Relaxed structures from a DFT study of these cases:
- trimethoxy(phenyl)silane adsorbed on bare TiN(100)
- the reaction SiPh(OMe)3 → SiPh(OMe)2* + OMe* (SiPh(OMe)3 = trimethoxy(phenyl)silane) on bare TiN(100)
- the reaction SiPh(OMe)3 → C9H13O3Si* + H* (by C-H scission, with the H going to the surface's N; SiPh(OMe)3 = trimethoxy(phenyl)silane) on bare TiN(100)

They can include metastable forms and reference structures, such as a clean host or a free molecule. Learned potentials proposed many of the starting structures, and made any amorphous part.

A slab (C9H14N52O3SiTi52), relaxed in r2SCAN+rVV10 with the first 52 atoms held:
131
Lattice="10.77 0 0 0 10.77 0 0 0 30" pbc="T T F"
N 0 0 6
Ti 2.071 0.414 6
N 4.142 0.828 6
Ti 6.214 1.243 6
N 8.285 1.657 6
Ti 10.356 2.071 6
N 1.657 2.485 6
Ti 3.728 2.9 6
N 5.799 3.314 6
Ti 7.87 3.728 6
N 9.942 4.142 6
Ti 1.243 4.557 6
N 3.314 4.971 6
Ti 5.385 5.385 6
N 7.456 5.799 6
Ti 9.527 6.214 6
N 0.828 6.628 6
Ti 2.9 7.042 6
N 4.971 7.456 6
Ti 7.042 7.87 6
N 9.113 8.285 6
Ti 0.414 8.699 6
N 2.485 9.113 6
Ti 4.557 9.527 6
N 6.628 9.942 6
Ti 8.699 10.356 6
Ti 0 0 8.112
N 2.071 0.414 8.112
Ti 4.142 0.828 8.112
N 6.214 1.243 8.112
Ti 8.285 1.657 8.112
N 10.356 2.071 8.112
Ti 1.657 2.485 8.112
N 3.728 2.9 8.112
Ti 5.799 3.314 8.112
N 7.87 3.728 8.112
Ti 9.942 4.142 8.112
N 1.243 4.557 8.112
Ti 3.314 4.971 8.112
N 5.385 5.385 8.112
Ti 7.456 5.799 8.112
N 9.527 6.214 8.112
Ti 0.828 6.628 8.112
N 2.9 7.042 8.112
Ti 4.971 7.456 8.112
N 7.042 7.87 8.112
Ti 9.113 8.285 8.112
N 0.414 8.699 8.112
Ti 2.485 9.113 8.112
N 4.557 9.527 8.112
Ti 6.628 9.942 8.112
N 8.699 10.356 8.112
Ti 2.058 0.394 10.226
N 4.14 0.827 10.235
Ti 6.217 1.245 10.214
N 8.288 1.655 10.237
Ti 10.361 2.054 10.241
N 1.658 2.485 10.24
Ti 3.73 2.897 10.216
N 5.8 3.314 10.234
Ti 7.871 3.73 10.217
N 9.941 4.141 10.239
Ti 1.241 4.57 10.23
N 3.313 4.972 10.238
Ti 5.379 5.38 10.216
N 7.458 5.8 10.234
Ti 9.54 6.234 10.229
N 0.825 6.631 10.241
Ti 2.875 7.051 10.23
N 4.971 7.454 10.236
Ti 7.063 7.875 10.232
N 9.118 8.288 10.249
N 2.479 9.11 10.248
Ti 4.537 9.523 10.229
N 6.629 9.942 10.236
Ti 8.726 10.347 10.23
Ti 0.414 8.687 10.29
N 0.005 10.763 10.259
Ti 4.146 0.851 12.223
Ti 8.266 1.663 12.227
Ti 1.671 2.511 12.233
Ti 5.799 3.315 12.23
Ti 9.936 4.111 12.238
Ti 3.33 4.963 12.241
Ti 7.451 5.775 12.222
Ti 4.997 7.441 12.225
Ti 6.599 9.955 12.224
Ti 0.004 0.105 12.316
N 2.087 0.435 12.338
N 9.512 6.195 12.325
Ti 0.839 6.509 12.287
N 2.916 7.03 12.329
Ti 8.994 8.274 12.315
Ti 2.602 9.124 12.314
N 8.68 10.374 12.344
N 6.215 1.25 12.389
N 10.354 2.078 12.423
N 3.737 2.899 12.392
N 7.863 3.728 12.394
N 1.254 4.536 12.364
N 5.386 5.378 12.389
N 7.023 7.862 12.414
N 4.572 9.534 12.411
N 0.404 8.685 12.509
Si 0.415 8.682 14.26
O 9.417 8.37 14.379
O 2.159 9.106 14.357
O 0.13 10.371 14.594
H 8.911 0.099 14.95
H 9.578 6.132 14.896
C 0.823 6.914 14.948
H 2.531 0.222 15.122
C 10.612 5.899 15.091
H 2.953 7.209 15.127
C 2.152 6.49 15.218
H 7.922 7.308 15.313
H 3.827 9.778 15.32
C 2.746 9.939 15.333
C 9.905 0.217 15.393
H 10.14 1.282 15.449
H 10.119 3.865 15.546
C 0.151 4.592 15.453
C 8.556 8.187 15.479
C 2.469 5.182 15.562
H 7.898 9.053 15.601
C 1.47 4.216 15.675
H 3.505 4.918 15.747
H 1.717 3.195 15.946
H 2.363 9.693 16.33
H 9.124 8.036 16.402
H 9.901 10.574 16.406

A slab (C9H14N52O3SiTi52), relaxed in r2SCAN+rVV10 with the first 52 atoms held:
131
Lattice="10.77 0 0 0 10.77 0 0 0 30" pbc="T T F"
N 0 0 6
Ti 2.071 0.414 6
N 4.142 0.828 6
Ti 6.214 1.243 6
N 8.285 1.657 6
Ti 10.356 2.071 6
N 1.657 2.485 6
Ti 3.728 2.9 6
N 5.799 3.314 6
Ti 7.87 3.728 6
N 9.942 4.142 6
Ti 1.243 4.557 6
N 3.314 4.971 6
Ti 5.385 5.385 6
N 7.456 5.799 6
Ti 9.527 6.214 6
N 0.828 6.628 6
Ti 2.9 7.042 6
N 4.971 7.456 6
Ti 7.042 7.87 6
N 9.113 8.285 6
Ti 0.414 8.699 6
N 2.485 9.113 6
Ti 4.557 9.527 6
N 6.628 9.942 6
Ti 8.699 10.356 6
Ti 0 0 8.112
N 2.071 0.414 8.112
Ti 4.142 0.828 8.112
N 6.214 1.243 8.112
Ti 8.285 1.657 8.112
N 10.356 2.071 8.112
Ti 1.657 2.485 8.112
N 3.728 2.9 8.112
Ti 5.799 3.314 8.112
N 7.87 3.728 8.112
Ti 9.942 4.142 8.112
N 1.243 4.557 8.112
Ti 3.314 4.971 8.112
N 5.385 5.385 8.112
Ti 7.456 5.799 8.112
N 9.527 6.214 8.112
Ti 0.828 6.628 8.112
N 2.9 7.042 8.112
Ti 4.971 7.456 8.112
N 7.042 7.87 8.112
Ti 9.113 8.285 8.112
N 0.414 8.699 8.112
Ti 2.485 9.113 8.112
N 4.557 9.527 8.112
Ti 6.628 9.942 8.112
N 8.699 10.356 8.112
N 10.769 0.002 10.24
Ti 2.069 0.412 10.231
N 4.141 0.828 10.24
Ti 6.213 1.245 10.22
N 8.285 1.661 10.244
Ti 10.355 2.083 10.239
N 1.655 2.487 10.238
Ti 3.723 2.898 10.222
N 5.802 3.316 10.243
Ti 7.883 3.747 10.235
N 9.942 4.143 10.242
Ti 1.226 4.56 10.235
N 3.314 4.97 10.245
Ti 5.402 5.388 10.234
N 7.459 5.801 10.242
N 0.826 6.624 10.243
Ti 2.895 7.041 10.231
N 4.972 7.456 10.239
Ti 7.05 7.859 10.237
N 9.113 8.281 10.242
Ti 0.414 8.691 10.217
N 2.487 9.112 10.238
Ti 4.556 9.527 10.227
N 6.629 9.939 10.243
Ti 8.703 10.351 10.228
Ti 9.52 6.204 10.254
Ti 4.144 0.826 12.236
Ti 8.281 1.654 12.233
Ti 1.66 2.48 12.23
Ti 5.798 3.308 12.233
Ti 3.316 4.968 12.233
Ti 4.964 7.461 12.229
Ti 2.478 9.117 12.238
Ti 6.628 9.943 12.234
Ti 0.002 10.764 12.239
Ti 9.944 4.139 12.298
Ti 7.45 5.8 12.298
Ti 0.841 6.647 12.253
Ti 9.128 8.302 12.253
N 0.416 8.702 12.328
N 2.074 0.416 12.397
N 6.212 1.242 12.394
N 10.357 2.066 12.4
N 3.729 2.898 12.396
N 7.86 3.713 12.365
N 1.257 4.554 12.388
N 5.379 5.383 12.396
N 9.53 6.217 12.378
N 2.905 7.042 12.392
N 7.034 7.881 12.388
N 4.558 9.529 12.399
N 8.695 10.36 12.389
O 9.892 4.331 14.566
O 7.65 5.82 14.565
H 1.04 3.663 14.919
H 6.261 7.305 14.899
H 10.516 2.458 15.134
H 5.695 5.639 15.185
Si 9.148 5.645 15.248
H 1.301 6.162 15.237
C 0.795 7.124 15.243
C 10.162 7.184 15.22
C 9.546 8.447 15.232
H 8.463 8.528 15.217
C 0.031 3.496 15.304
C 6.53 6.328 15.311
H 2.642 8.226 15.327
C 1.559 8.293 15.302
C 0.933 9.537 15.339
C 10.313 9.614 15.292
H 9.815 10.579 15.309
H 1.528 10.442 15.386
H 7.992 3.44 16.38
H 10.765 3.735 16.368
H 6.787 6.432 16.366
O 8.91 5.276 16.825
C 8.169 4.123 17.218
H 7.203 4.427 17.628
H 8.727 3.594 17.993

A slab (C9H14N52O3SiTi52), relaxed in r2SCAN+rVV10 with the first 52 atoms held:
131
Lattice="10.77 0 0 0 10.77 0 0 0 30" pbc="T T F"
N 0 0 6
Ti 2.071 0.414 6
N 4.142 0.828 6
Ti 6.214 1.243 6
N 8.285 1.657 6
Ti 10.356 2.071 6
N 1.657 2.485 6
Ti 3.728 2.9 6
N 5.799 3.314 6
Ti 7.87 3.728 6
N 9.942 4.142 6
Ti 1.243 4.557 6
N 3.314 4.971 6
Ti 5.385 5.385 6
N 7.456 5.799 6
Ti 9.527 6.214 6
N 0.828 6.628 6
Ti 2.9 7.042 6
N 4.971 7.456 6
Ti 7.042 7.87 6
N 9.113 8.285 6
Ti 0.414 8.699 6
N 2.485 9.113 6
Ti 4.557 9.527 6
N 6.628 9.942 6
Ti 8.699 10.356 6
Ti 0 0 8.112
N 2.071 0.414 8.112
Ti 4.142 0.828 8.112
N 6.214 1.243 8.112
Ti 8.285 1.657 8.112
N 10.356 2.071 8.112
Ti 1.657 2.485 8.112
N 3.728 2.9 8.112
Ti 5.799 3.314 8.112
N 7.87 3.728 8.112
Ti 9.942 4.142 8.112
N 1.243 4.557 8.112
Ti 3.314 4.971 8.112
N 5.385 5.385 8.112
Ti 7.456 5.799 8.112
N 9.527 6.214 8.112
Ti 0.828 6.628 8.112
N 2.9 7.042 8.112
Ti 4.971 7.456 8.112
N 7.042 7.87 8.112
Ti 9.113 8.285 8.112
N 0.414 8.699 8.112
Ti 2.485 9.113 8.112
N 4.557 9.527 8.112
Ti 6.628 9.942 8.112
N 8.699 10.356 8.112
N 0 0.002 10.235
Ti 2.068 0.415 10.215
N 4.145 0.83 10.237
Ti 6.225 1.267 10.226
N 8.282 1.665 10.249
Ti 10.335 2.085 10.231
N 1.657 2.485 10.242
Ti 3.744 2.902 10.239
N 9.938 4.14 10.244
Ti 1.23 4.552 10.232
N 3.316 4.969 10.239
Ti 5.406 5.369 10.229
N 7.459 5.794 10.248
Ti 9.517 6.191 10.229
N 0.827 6.626 10.237
Ti 2.902 7.042 10.217
N 4.972 7.453 10.235
Ti 7.046 7.85 10.232
N 9.114 8.286 10.234
Ti 0.419 8.693 10.216
N 2.485 9.113 10.233
Ti 4.553 9.53 10.213
N 6.627 9.942 10.235
Ti 8.695 10.377 10.228
N 5.804 3.316 10.257
Ti 7.879 3.733 10.29
Ti 4.136 0.805 12.227
Ti 1.686 2.478 12.242
Ti 3.289 4.982 12.231
Ti 0.839 6.644 12.235
Ti 4.946 7.461 12.225
Ti 9.129 8.315 12.221
Ti 2.483 9.112 12.229
Ti 6.613 9.914 12.223
Ti 0.024 10.768 12.225
N 6.198 1.219 12.335
Ti 8.3 1.54 12.315
N 10.375 2.06 12.335
Ti 5.699 3.29 12.313
Ti 10.059 4.159 12.288
N 5.362 5.395 12.343
Ti 7.439 5.919 12.313
N 9.538 6.235 12.327
N 2.072 0.404 12.39
N 3.722 2.891 12.422
N 1.264 4.562 12.375
N 2.9 7.048 12.394
N 7.033 7.889 12.415
N 0.421 8.7 12.391
N 4.549 9.526 12.388
N 8.707 10.341 12.411
N 7.88 3.743 12.508
Si 7.874 3.734 14.258
O 8.164 1.962 14.357
O 7.472 5.484 14.373
O 6.207 3.338 14.576
H 9.574 6.21 14.891
C 9.647 4.052 14.974
H 4.952 4.951 14.958
H 6.57 0.882 15.115
C 10.185 5.354 15.124
H 10.205 1.977 15.176
H 8.196 0.172 15.335
C 7.62 1.102 15.335
C 10.546 2.998 15.279
H 7.834 7.274 15.321
H 4.359 3.341 15.416
C 5.241 3.985 15.383
C 0.721 5.588 15.538
C 7.272 6.345 15.47
H 1.074 6.611 15.64
H 6.213 6.608 15.564
C 1.085 3.225 15.684
C 1.57 4.524 15.817
H 1.727 2.377 15.905
H 2.585 4.705 16.148
H 7.684 1.558 16.329
H 5.611 4.132 16.403
H 7.61 5.881 16.402

A slab (C9H14N52O3SiTi52), relaxed in r2SCAN+rVV10 with the first 52 atoms held:
131
Lattice="10.77 0 0 0 10.77 0 0 0 30" pbc="T T F"
N 0 0 6
Ti 2.071 0.414 6
N 4.142 0.828 6
Ti 6.214 1.243 6
N 8.285 1.657 6
Ti 10.356 2.071 6
N 1.657 2.485 6
Ti 3.728 2.9 6
N 5.799 3.314 6
Ti 7.87 3.728 6
N 9.942 4.142 6
Ti 1.243 4.557 6
N 3.314 4.971 6
Ti 5.385 5.385 6
N 7.456 5.799 6
Ti 9.527 6.214 6
N 0.828 6.628 6
Ti 2.9 7.042 6
N 4.971 7.456 6
Ti 7.042 7.87 6
N 9.113 8.285 6
Ti 0.414 8.699 6
N 2.485 9.113 6
Ti 4.557 9.527 6
N 6.628 9.942 6
Ti 8.699 10.356 6
Ti 0 0 8.112
N 2.071 0.414 8.112
Ti 4.142 0.828 8.112
N 6.214 1.243 8.112
Ti 8.285 1.657 8.112
N 10.356 2.071 8.112
Ti 1.657 2.485 8.112
N 3.728 2.9 8.112
Ti 5.799 3.314 8.112
N 7.87 3.728 8.112
Ti 9.942 4.142 8.112
N 1.243 4.557 8.112
Ti 3.314 4.971 8.112
N 5.385 5.385 8.112
Ti 7.456 5.799 8.112
N 9.527 6.214 8.112
Ti 0.828 6.628 8.112
N 2.9 7.042 8.112
Ti 4.971 7.456 8.112
N 7.042 7.87 8.112
Ti 9.113 8.285 8.112
N 0.414 8.699 8.112
Ti 2.485 9.113 8.112
N 4.557 9.527 8.112
Ti 6.628 9.942 8.112
N 8.699 10.356 8.112
N 10.768 0 10.247
Ti 2.058 0.412 10.239
N 4.14 0.827 10.239
Ti 6.222 1.241 10.216
N 8.289 1.653 10.244
Ti 10.35 2.052 10.234
N 1.654 2.483 10.243
Ti 3.732 2.897 10.23
N 5.801 3.315 10.237
Ti 7.87 3.722 10.233
N 9.941 4.141 10.244
Ti 1.244 4.553 10.22
N 3.314 4.971 10.24
Ti 5.385 5.383 10.227
N 7.456 5.8 10.238
Ti 9.524 6.229 10.233
N 0.827 6.631 10.242
Ti 2.898 7.044 10.222
N 4.973 7.458 10.243
Ti 7.053 7.88 10.235
N 9.111 8.287 10.243
Ti 0.395 8.712 10.237
N 2.482 9.114 10.24
Ti 4.562 9.532 10.231
N 6.631 9.941 10.242
Ti 8.707 10.35 10.263
Ti 4.148 0.832 12.238
Ti 1.659 2.491 12.234
Ti 5.795 3.305 12.241
Ti 9.944 4.141 12.231
Ti 3.317 4.972 12.235
Ti 7.452 5.79 12.228
Ti 0.834 6.625 12.231
Ti 4.97 7.456 12.233
Ti 2.491 9.113 12.228
Ti 10.768 0.008 12.305
N 6.209 1.245 12.316
Ti 8.262 1.671 12.266
Ti 9.106 8.271 12.3
Ti 6.609 9.959 12.257
N 2.074 0.416 12.391
N 10.359 2.086 12.386
N 3.725 2.903 12.397
N 7.872 3.737 12.384
N 1.244 4.558 12.392
N 5.383 5.387 12.399
N 9.529 6.205 12.391
N 2.9 7.04 12.393
N 7.03 7.862 12.383
N 0.429 8.689 12.37
N 4.551 9.524 12.392
N 8.701 10.352 12.384
O 9.044 8.417 14.58
O 10.598 10.637 14.624
H 1.76 0.451 14.954
H 7.517 7.089 14.986
H 1.501 9.46 15.007
C 7.753 0.263 15.088
C 7.88 1.664 15.101
H 8.867 2.119 15.075
H 9.17 6.427 15.056
C 6.741 2.478 15.203
H 6.854 3.557 15.229
H 6.345 9.389 15.179
Si 9.223 9.929 15.216
C 6.468 10.47 15.163
H 4.35 0.064 15.328
C 5.333 0.518 15.257
C 5.475 1.905 15.293
C 8.544 7.282 15.309
C 1.088 10.434 15.292
H 4.598 2.538 15.376
H 8.577 7.478 16.379
H 0.957 10.467 16.373
O 9.48 9.62 16.807
H 9.929 0.701 17.669
C 9.31 10.583 17.838
H 8.266 0.13 17.909
H 9.61 10.121 18.778

A slab (C9H14N52O3SiTi52), relaxed in r2SCAN+rVV10 with the first 52 atoms held:
131
Lattice="10.77 0 0 0 10.77 0 0 0 30" pbc="T T F"
N 0 0 6
Ti 2.071 0.414 6
N 4.142 0.828 6
Ti 6.214 1.243 6
N 8.285 1.657 6
Ti 10.356 2.071 6
N 1.657 2.485 6
Ti 3.728 2.9 6
N 5.799 3.314 6
Ti 7.87 3.728 6
N 9.942 4.142 6
Ti 1.243 4.557 6
N 3.314 4.971 6
Ti 5.385 5.385 6
N 7.456 5.799 6
Ti 9.527 6.214 6
N 0.828 6.628 6
Ti 2.9 7.042 6
N 4.971 7.456 6
Ti 7.042 7.87 6
N 9.113 8.285 6
Ti 0.414 8.699 6
N 2.485 9.113 6
Ti 4.557 9.527 6
N 6.628 9.942 6
Ti 8.699 10.356 6
Ti 0 0 8.112
N 2.071 0.414 8.112
Ti 4.142 0.828 8.112
N 6.214 1.243 8.112
Ti 8.285 1.657 8.112
N 10.356 2.071 8.112
Ti 1.657 2.485 8.112
N 3.728 2.9 8.112
Ti 5.799 3.314 8.112
N 7.87 3.728 8.112
Ti 9.942 4.142 8.112
N 1.243 4.557 8.112
Ti 3.314 4.971 8.112
N 5.385 5.385 8.112
Ti 7.456 5.799 8.112
N 9.527 6.214 8.112
Ti 0.828 6.628 8.112
N 2.9 7.042 8.112
Ti 4.971 7.456 8.112
N 7.042 7.87 8.112
Ti 9.113 8.285 8.112
N 0.414 8.699 8.112
Ti 2.485 9.113 8.112
N 4.557 9.527 8.112
Ti 6.628 9.942 8.112
N 8.699 10.356 8.112
Ti 2.062 0.409 10.236
N 4.144 0.824 10.245
Ti 6.219 1.235 10.23
N 8.287 1.655 10.243
Ti 10.358 2.057 10.239
N 1.656 2.487 10.245
Ti 3.727 2.906 10.23
N 5.798 3.319 10.244
Ti 7.868 3.737 10.231
N 9.94 4.143 10.246
Ti 1.237 4.572 10.241
N 3.312 4.975 10.249
Ti 5.389 5.413 10.243
N 7.455 5.799 10.247
Ti 9.518 6.227 10.235
Ti 2.909 7.044 10.24
Ti 7.028 7.868 10.196
N 9.107 8.283 10.221
Ti 0.401 8.692 10.218
N 2.487 9.112 10.241
Ti 4.575 9.504 10.237
N 6.628 9.942 10.246
Ti 8.698 10.341 10.235
N 0.828 6.63 10.26
N 4.969 7.456 10.254
N 10.768 10.765 10.257
Ti 4.146 0.833 12.234
Ti 8.287 1.659 12.236
Ti 1.653 2.478 12.241
Ti 5.802 3.313 12.236
Ti 9.944 4.142 12.237
Ti 3.307 4.98 12.245
N 7.043 7.872 12.208
Ti 2.508 9.113 12.228
Ti 7.464 5.804 12.313
N 9.537 6.201 12.335
Ti 0.792 6.657 12.32
Ti 9.065 8.276 12.313
N 0.401 8.697 12.286
Ti 6.63 9.94 12.312
N 8.702 10.371 12.329
Ti 10.766 10.73 12.32
N 2.077 0.411 12.392
N 6.214 1.243 12.403
N 10.355 2.069 12.408
N 3.726 2.9 12.394
N 7.87 3.729 12.401
N 1.241 4.555 12.411
N 5.37 5.368 12.371
N 2.908 7.05 12.396
Ti 5.004 7.461 12.44
N 4.541 9.538 12.37
O 0.631 7.318 14.625
C 5.752 7.604 14.609
C 8.678 8.202 14.609
O 0.07 10.099 14.612
C 6.789 6.569 14.806
C 8.129 6.841 14.786
C 6.299 8.96 14.817
C 7.638 9.238 14.797
H 8.822 6.029 14.992
H 2.522 6.613 15.011
H 7.957 10.254 15.014
H 6.471 5.562 15.063
Si 10.371 8.564 15.124
H 5.611 9.76 15.078
H 0.208 1.297 15.172
H 4.843 7.417 15.191
H 1.715 0.366 15.331
C 0.632 0.337 15.471
C 1.547 6.643 15.502
H 1.195 5.622 15.669
H 0.396 0.129 16.512
H 1.632 7.168 16.452
O 10.634 8.686 16.749
H 8.859 7.816 17.404
H 10.331 6.88 17.74
C 9.914 7.891 17.68
H 9.997 8.359 18.661

A slab (C9H14N52O3SiTi52), relaxed in r2SCAN+rVV10 with the first 52 atoms held:
131
Lattice="10.77 0 0 0 10.77 0 0 0 30" pbc="T T F"
N 0 0 6
Ti 2.071 0.414 6
N 4.142 0.828 6
Ti 6.214 1.243 6
N 8.285 1.657 6
Ti 10.356 2.071 6
N 1.657 2.485 6
Ti 3.728 2.9 6
N 5.799 3.314 6
Ti 7.87 3.728 6
N 9.942 4.142 6
Ti 1.243 4.557 6
N 3.314 4.971 6
Ti 5.385 5.385 6
N 7.456 5.799 6
Ti 9.527 6.214 6
N 0.828 6.628 6
Ti 2.9 7.042 6
N 4.971 7.456 6
Ti 7.042 7.87 6
N 9.113 8.285 6
Ti 0.414 8.699 6
N 2.485 9.113 6
Ti 4.557 9.527 6
N 6.628 9.942 6
Ti 8.699 10.356 6
Ti 0 0 8.112
N 2.071 0.414 8.112
Ti 4.142 0.828 8.112
N 6.214 1.243 8.112
Ti 8.285 1.657 8.112
N 10.356 2.071 8.112
Ti 1.657 2.485 8.112
N 3.728 2.9 8.112
Ti 5.799 3.314 8.112
N 7.87 3.728 8.112
Ti 9.942 4.142 8.112
N 1.243 4.557 8.112
Ti 3.314 4.971 8.112
N 5.385 5.385 8.112
Ti 7.456 5.799 8.112
N 9.527 6.214 8.112
Ti 0.828 6.628 8.112
N 2.9 7.042 8.112
Ti 4.971 7.456 8.112
N 7.042 7.87 8.112
Ti 9.113 8.285 8.112
N 0.414 8.699 8.112
Ti 2.485 9.113 8.112
N 4.557 9.527 8.112
Ti 6.628 9.942 8.112
N 8.699 10.356 8.112
Ti 2.056 0.401 10.227
N 4.14 0.828 10.234
Ti 6.218 1.245 10.214
N 8.287 1.654 10.235
Ti 10.362 2.046 10.235
N 1.657 2.489 10.237
Ti 3.729 2.9 10.214
N 5.799 3.314 10.232
Ti 7.869 3.731 10.213
N 9.941 4.141 10.235
Ti 1.237 4.579 10.234
N 3.312 4.973 10.235
Ti 5.381 5.384 10.213
N 7.46 5.801 10.236
Ti 9.54 6.238 10.225
Ti 2.877 7.044 10.225
N 4.972 7.456 10.237
Ti 7.064 7.874 10.239
Ti 0.408 8.698 10.244
N 2.481 9.11 10.24
Ti 4.549 9.525 10.226
N 6.631 9.942 10.236
Ti 8.724 10.342 10.229
N 0.824 6.637 10.256
N 9.117 8.287 10.253
N 0.005 10.76 10.253
Ti 4.148 0.851 12.221
Ti 8.265 1.659 12.223
Ti 1.671 2.512 12.229
Ti 5.799 3.314 12.227
Ti 9.927 4.117 12.224
Ti 3.333 4.975 12.229
Ti 7.45 5.775 12.224
Ti 4.999 7.444 12.229
Ti 2.588 9.118 12.235
Ti 6.601 9.956 12.225
Ti 10.766 0.106 12.33
N 9.505 6.193 12.328
Ti 0.839 6.529 12.334
Ti 9 8.265 12.314
N 8.674 10.362 12.337
N 2.093 0.43 12.358
N 6.212 1.25 12.39
N 10.349 2.084 12.41
N 3.736 2.902 12.384
N 7.863 3.726 12.386
N 1.25 4.545 12.407
N 5.386 5.378 12.384
N 2.923 7.039 12.354
N 7.031 7.865 12.412
N 4.562 9.533 12.398
N 0.468 8.71 12.644
O 0.615 6.883 14.36
Si 0.234 8.669 14.393
O 10.757 10.474 14.366
O 9.344 8.334 14.593
H 2.94 9.803 14.637
H 0.509 4.934 14.961
H 8.368 10.128 14.991
H 1.079 1.178 15.322
H 10.086 1.417 15.267
C 0.141 5.916 15.273
H 9.815 5.905 15.29
H 7.46 8.625 15.315
C 0.108 0.671 15.387
C 8.438 9.107 15.374
C 2.685 9.398 15.618
C 1.419 8.848 15.852
H 0.519 6.121 16.279
H 0.029 0.213 16.376
H 8.762 9.132 16.418
H 4.617 9.912 16.396
C 3.642 9.493 16.621
C 1.133 8.439 17.16
H 0.155 8.034 17.402
C 3.338 9.066 17.909
C 2.076 8.553 18.178
H 4.074 9.147 18.7
H 1.822 8.238 19.184

A slab (C9H14N52O3SiTi52), relaxed in r2SCAN+rVV10 with the first 52 atoms held:
131
Lattice="10.77 0 0 0 10.77 0 0 0 30" pbc="T T F"
N 0 0 6
Ti 2.071 0.414 6
N 4.142 0.828 6
Ti 6.214 1.243 6
N 8.285 1.657 6
Ti 10.356 2.071 6
N 1.657 2.485 6
Ti 3.728 2.9 6
N 5.799 3.314 6
Ti 7.87 3.728 6
N 9.942 4.142 6
Ti 1.243 4.557 6
N 3.314 4.971 6
Ti 5.385 5.385 6
N 7.456 5.799 6
Ti 9.527 6.214 6
N 0.828 6.628 6
Ti 2.9 7.042 6
N 4.971 7.456 6
Ti 7.042 7.87 6
N 9.113 8.285 6
Ti 0.414 8.699 6
N 2.485 9.113 6
Ti 4.557 9.527 6
N 6.628 9.942 6
Ti 8.699 10.356 6
Ti 0 0 8.112
N 2.071 0.414 8.112
Ti 4.142 0.828 8.112
N 6.214 1.243 8.112
Ti 8.285 1.657 8.112
N 10.356 2.071 8.112
Ti 1.657 2.485 8.112
N 3.728 2.9 8.112
Ti 5.799 3.314 8.112
N 7.87 3.728 8.112
Ti 9.942 4.142 8.112
N 1.243 4.557 8.112
Ti 3.314 4.971 8.112
N 5.385 5.385 8.112
Ti 7.456 5.799 8.112
N 9.527 6.214 8.112
Ti 0.828 6.628 8.112
N 2.9 7.042 8.112
Ti 4.971 7.456 8.112
N 7.042 7.87 8.112
Ti 9.113 8.285 8.112
N 0.414 8.699 8.112
Ti 2.485 9.113 8.112
N 4.557 9.527 8.112
Ti 6.628 9.942 8.112
N 8.699 10.356 8.112
N -0.001 0.003 10.23
Ti 2.068 0.413 10.204
N 4.146 0.832 10.228
Ti 6.226 1.271 10.216
Ti 10.332 2.093 10.225
N 1.661 2.483 10.233
Ti 3.749 2.899 10.229
N 5.809 3.319 10.249
Ti 1.211 4.549 10.218
N 3.315 4.97 10.226
Ti 5.412 5.373 10.212
Ti 9.52 6.174 10.236
N 0.821 6.621 10.235
Ti 2.891 7.046 10.218
N 4.967 7.458 10.227
Ti 7.051 7.849 10.226
N 9.114 8.28 10.239
Ti 0.412 8.689 10.217
N 2.484 9.117 10.226
Ti 4.555 9.537 10.203
N 6.628 9.943 10.23
Ti 8.696 10.375 10.237
N 8.283 1.668 10.253
Ti 7.888 3.737 10.28
N 9.939 4.135 10.269
N 7.46 5.793 10.258
Ti 0.025 0.011 12.22
Ti 4.14 0.805 12.216
Ti 1.719 2.458 12.225
Ti 3.315 4.977 12.209
Ti 0.922 6.671 12.223
Ti 4.92 7.482 12.216
Ti 9.118 8.385 12.224
Ti 2.486 9.133 12.221
Ti 6.605 9.924 12.216
N 6.189 1.227 12.324
Ti 8.282 1.542 12.333
Ti 5.689 3.284 12.311
N 1.28 4.561 12.341
N 5.347 5.401 12.33
Ti 7.302 5.899 12.318
N 2.079 0.405 12.38
N 10.394 2.049 12.368
N 3.721 2.89 12.41
Ti 10.118 4.033 12.42
N 2.904 7.054 12.399
N 7.025 7.891 12.398
N 0.424 8.702 12.382
N 4.548 9.534 12.381
N 8.7 10.347 12.413
N 9.549 6.27 12.455
N 7.902 3.736 12.577
H 9.501 6.021 13.456
Si 7.729 3.68 14.337
O 7.366 5.496 14.317
O 8.106 1.89 14.356
O 6.055 3.376 14.544
C 10.252 4.252 14.675
H 1.583 4.752 14.768
H 5.824 1.376 15.07
H 8.677 0.105 15.165
H 6.726 7.213 15.229
C 8.827 1.173 15.343
H 9.897 1.406 15.291
H 4.41 2.444 15.31
C 0.675 4.577 15.344
H 5.576 5.847 15.287
C 6.634 6.129 15.342
C 5.496 2.37 15.384
C 9.12 4.042 15.506
H 8.47 1.426 16.343
H 7.033 5.842 16.321
H 5.794 2.539 16.423
C 0.753 4.681 16.733
C 9.191 4.142 16.894
H 1.698 4.932 17.205
H 8.311 3.964 17.51
C 10.395 4.462 17.513
H 10.452 4.541 18.593
